Relaxed structures: I4/mmm In(101) on I4/mmm TiH2(101)

12 cells of In(101) on 13 of TiH2(101), with [13-1] along [21-2]; the film is strained by −0.1% and −4.6% in the plane and +4.0% along its normal. The learned potential PET-MAD placed the film on the substrate, for up to three pairs of terminations. DFT then relaxed up to 6 Å on each side of the interface, with the rest of the substrate held and the rest of the film rigid, and the same atoms of each slab alone.

The interface (H104In60Ti52), relaxed in r2SCAN+rVV10:
216
Lattice="-10.632 2.7287 0 2.5796 -10.915 0 0 0 35.84" pbc="T T F"
H -3.055 -9.371 6.9
H 0.019 -9.371 6.9
H -7.541 -6.643 6.9
H -4.468 -6.643 6.9
H -1.395 -6.643 6.9
H -8.954 -3.914 6.9
H -5.881 -3.914 6.9
H -2.808 -3.914 6.9
H 0.265 -3.914 6.9
H -7.294 -1.185 6.9
H -4.221 -1.185 6.9
H -1.148 -1.185 6.9
H -8.707 1.544 6.9
Ti -4.562 -8.454 7.684
Ti -1.489 -8.454 7.684
Ti 1.584 -8.454 7.684
Ti -5.975 -5.726 7.684
Ti -2.902 -5.726 7.684
Ti 0.171 -5.726 7.684
Ti -7.388 -2.997 7.684
Ti -4.315 -2.997 7.684
Ti -1.242 -2.997 7.684
Ti -8.801 -0.268 7.684
Ti -5.728 -0.268 7.684
Ti -2.655 -0.268 7.684
Ti -10.215 2.461 7.684
H 1.463 -10.251 8.275
H -6.096 -7.522 8.275
H -3.023 -7.522 8.275
H 0.05 -7.522 8.275
H -7.509 -4.793 8.275
H -4.436 -4.793 8.275
H -1.363 -4.793 8.275
H -8.922 -2.065 8.275
H -5.849 -2.065 8.275
H -2.776 -2.065 8.275
H 0.297 -2.065 8.275
H -7.262 0.664 8.275
H -4.189 0.664 8.275
H -4.627 -8.411 9.526
H -1.554 -8.411 9.526
H 1.519 -8.411 9.526
H -6.04 -5.682 9.526
H -2.967 -5.682 9.526
H 0.106 -5.682 9.526
H -7.453 -2.953 9.526
H -4.38 -2.953 9.526
H -1.307 -2.953 9.526
H -8.866 -0.225 9.526
H -5.794 -0.225 9.526
H -2.72 -0.225 9.526
H -10.28 2.504 9.526
Ti 1.399 -10.203 10.182
Ti -6.16 -7.474 10.182
Ti -3.087 -7.474 10.182
Ti -0.014 -7.474 10.182
Ti -7.574 -4.746 10.182
Ti -4.501 -4.746 10.182
Ti -1.428 -4.746 10.182
Ti -8.987 -2.017 10.182
Ti -5.914 -2.017 10.182
Ti -2.841 -2.017 10.182
Ti 0.232 -2.017 10.182
Ti -7.327 0.712 10.182
Ti -4.254 0.712 10.182
H -3.207 -9.272 10.798
H -0.134 -9.272 10.798
H -7.693 -6.543 10.798
H -4.62 -6.543 10.798
H -1.547 -6.543 10.798
H 1.526 -6.543 10.798
H -6.033 -3.814 10.798
H -2.96 -3.814 10.798
H 0.113 -3.814 10.798
H -7.446 -1.086 10.798
H -4.374 -1.086 10.798
H -1.301 -1.086 10.798
H -8.86 1.643 10.798
H 1.309 -10.136 12.082
H -6.25 -7.408 12.086
H -3.175 -7.406 12.088
H -0.1 -7.406 12.09
H -7.661 -4.674 12.089
H -4.596 -4.677 12.089
H -1.518 -4.679 12.089
H -9.075 -1.955 12.091
H -2.939 -1.951 12.084
H 0.143 -1.955 12.085
H -6.013 -1.948 12.09
H -7.417 0.777 12.088
H -4.345 0.78 12.086
Ti -3.305 -9.196 12.716
Ti -0.227 -9.194 12.714
Ti -7.789 -6.463 12.708
Ti -4.716 -6.468 12.715
Ti -1.638 -6.469 12.719
Ti 1.434 -6.472 12.727
Ti -6.132 -3.734 12.723
Ti -3.066 -3.742 12.712
Ti 0.022 -3.748 12.719
Ti -7.551 -1.009 12.726
Ti -4.484 -1.011 12.714
Ti -1.401 -1.016 12.705
Ti -8.953 1.712 12.712
H -4.823 -8.273 13.372
H -1.745 -8.273 13.375
H 1.329 -8.274 13.389
H -0.082 -5.551 13.386
H -6.232 -5.542 13.373
H -3.159 -5.546 13.375
H -7.648 -2.815 13.391
H -4.58 -2.816 13.39
H -1.503 -2.826 13.36
H -9.066 -0.089 13.392
H -5.997 -0.085 13.382
H -2.922 -0.088 13.351
H -10.473 2.641 13.354
H -3.337 -9.161 14.616
H -0.251 -9.171 14.616
H 1.416 -6.467 14.635
H -7.811 -6.445 14.611
H -4.735 -6.434 14.611
H -1.656 -6.445 14.618
H -6.143 -3.7 14.628
H -3.093 -3.709 14.617
H -0.007 -3.724 14.626
H -7.591 -0.975 14.636
H -4.519 -0.982 14.621
H -1.434 -0.992 14.625
H -8.987 1.74 14.62
Ti 1.308 -8.286 15.344
Ti -4.859 -8.225 15.309
Ti -1.778 -8.241 15.313
Ti -6.256 -5.513 15.311
Ti -3.179 -5.512 15.317
Ti -0.098 -5.536 15.331
Ti -7.671 -2.787 15.333
Ti -4.597 -2.762 15.348
Ti -1.543 -2.801 15.277
Ti -2.975 -0.054 15.256
Ti -9.128 -0.041 15.345
Ti -6.05 -0.032 15.322
Ti -10.513 2.669 15.265
H -6.379 -7.319 15.784
H -3.292 -7.316 15.786
H -0.209 -7.341 15.811
H -7.772 -4.6 15.803
H -4.697 -4.583 15.78
H -1.62 -4.604 15.793
H -9.19 -1.861 15.836
H -6.124 -1.84 15.825
H -7.562 0.889 15.824
H -4.476 0.871 15.786
H 1.173 -10.131 15.877
H -2.999 -1.825 15.876
H -0.043 -1.834 15.89
In -7.858 -6.458 17.838
In -4.768 -6.362 17.824
In -0.267 -9.282 17.862
In -3.479 -9.123 17.869
In -1.69 -6.462 17.867
In 1.365 -6.385 17.892
In -6.194 -3.685 17.867
In -3.088 -3.631 17.854
In -0.142 -3.588 17.894
In -7.616 -0.923 17.908
In -4.44 -0.922 17.89
In -9.234 1.787 17.912
In -2.635 0.074 20.524
In -0.381 -2.082 20.602
In -8.898 -1.749 20.64
In -2.237 -8.57 20.674
In 0.858 -7.637 20.667
In -1.36 -5.37 20.713
In -5.721 -0.855 20.718
In -7.893 1.428 20.702
In -7.532 -7.108 20.773
In -4.425 -6.283 20.79
In -6.577 -3.938 20.823
In -3.441 -3.057 20.787
In -0.228 -8.516 23.565
In -5.544 -7.152 23.565
In -2.43 -6.242 23.565
In 0.684 -5.332 23.565
In -7.746 -4.878 23.565
In -4.632 -3.968 23.565
In -1.518 -3.059 23.565
In -6.834 -1.694 23.565
In -3.72 -0.785 23.565
In -0.606 0.125 23.565
In -9.036 0.58 23.565
In -5.922 1.489 23.565
In -1.554 -9.85 26.329
In 1.56 -8.941 26.329
In -6.87 -8.486 26.329
In -3.756 -7.576 26.329
In -0.642 -6.667 26.329
In -5.958 -5.302 26.329
In -2.844 -4.393 26.329
In 0.27 -3.483 26.329
In -8.16 -3.028 26.329
In -5.046 -2.119 26.329
In -1.932 -1.209 26.329
In -7.248 0.155 26.329
In 0.243 -10.288 29.102
In -5.073 -8.924 29.102
In -1.959 -8.014 29.102
In 1.155 -7.105 29.102
In -7.275 -6.65 29.102
In -4.161 -5.74 29.102
In -1.047 -4.831 29.102
In -6.363 -3.466 29.102
In -3.249 -2.557 29.102
In -0.135 -1.647 29.102
In -8.565 -1.193 29.102
In -5.451 -0.283 29.102

The strained slab of I4/mmm In(101) alone (In60), relaxed in r2SCAN+rVV10:
60
Lattice="-10.632 2.7287 0 2.5796 -10.915 0 0 0 25.6" pbc="T T F"
In 1.497 -9.147 7.166
In -3.819 -7.782 7.168
In -0.705 -6.873 7.167
In -6.022 -5.508 7.169
In -2.908 -4.599 7.168
In 0.206 -3.69 7.167
In -8.223 -3.234 7.167
In -5.109 -2.325 7.169
In -1.995 -1.415 7.168
In -7.311 -0.051 7.167
In -4.197 0.858 7.167
In -9.513 2.223 7.168
In -1.892 -8.063 9.948
In 1.222 -7.154 9.948
In -7.208 -6.699 9.949
In -4.094 -5.789 9.95
In -0.979 -4.88 9.948
In -6.296 -3.515 9.949
In -3.181 -2.606 9.949
In -0.068 -1.696 9.949
In -8.498 -1.241 9.948
In -5.383 -0.332 9.949
In -2.269 0.579 9.948
In -7.585 1.942 9.948
In 2.068 -10.782 12.794
In -3.248 -9.417 12.794
In -0.134 -8.508 12.794
In -5.45 -7.143 12.794
In -2.336 -6.234 12.794
In 0.778 -5.324 12.794
In -7.652 -4.87 12.794
In -4.538 -3.96 12.794
In -1.424 -3.05 12.794
In -6.74 -1.686 12.794
In -3.626 -0.776 12.794
In -8.941 0.588 12.794
In -1.46 -9.842 15.558
In 1.654 -8.932 15.558
In -6.776 -8.478 15.558
In -3.662 -7.568 15.558
In -0.548 -6.659 15.558
In -5.864 -5.294 15.558
In -2.75 -4.385 15.558
In 0.364 -3.475 15.558
In -8.066 -3.02 15.558
In -4.952 -2.111 15.558
In -1.838 -1.201 15.558
In -7.154 0.163 15.558
In 0.337 -10.28 18.332
In -4.979 -8.916 18.332
In -1.865 -8.006 18.332
In 1.249 -7.097 18.332
In -7.181 -6.642 18.332
In -4.067 -5.732 18.332
In -0.953 -4.823 18.332
In -6.269 -3.458 18.332
In -3.155 -2.549 18.332
In -0.04 -1.639 18.332
In -8.47 -1.184 18.332
In -5.357 -0.275 18.332
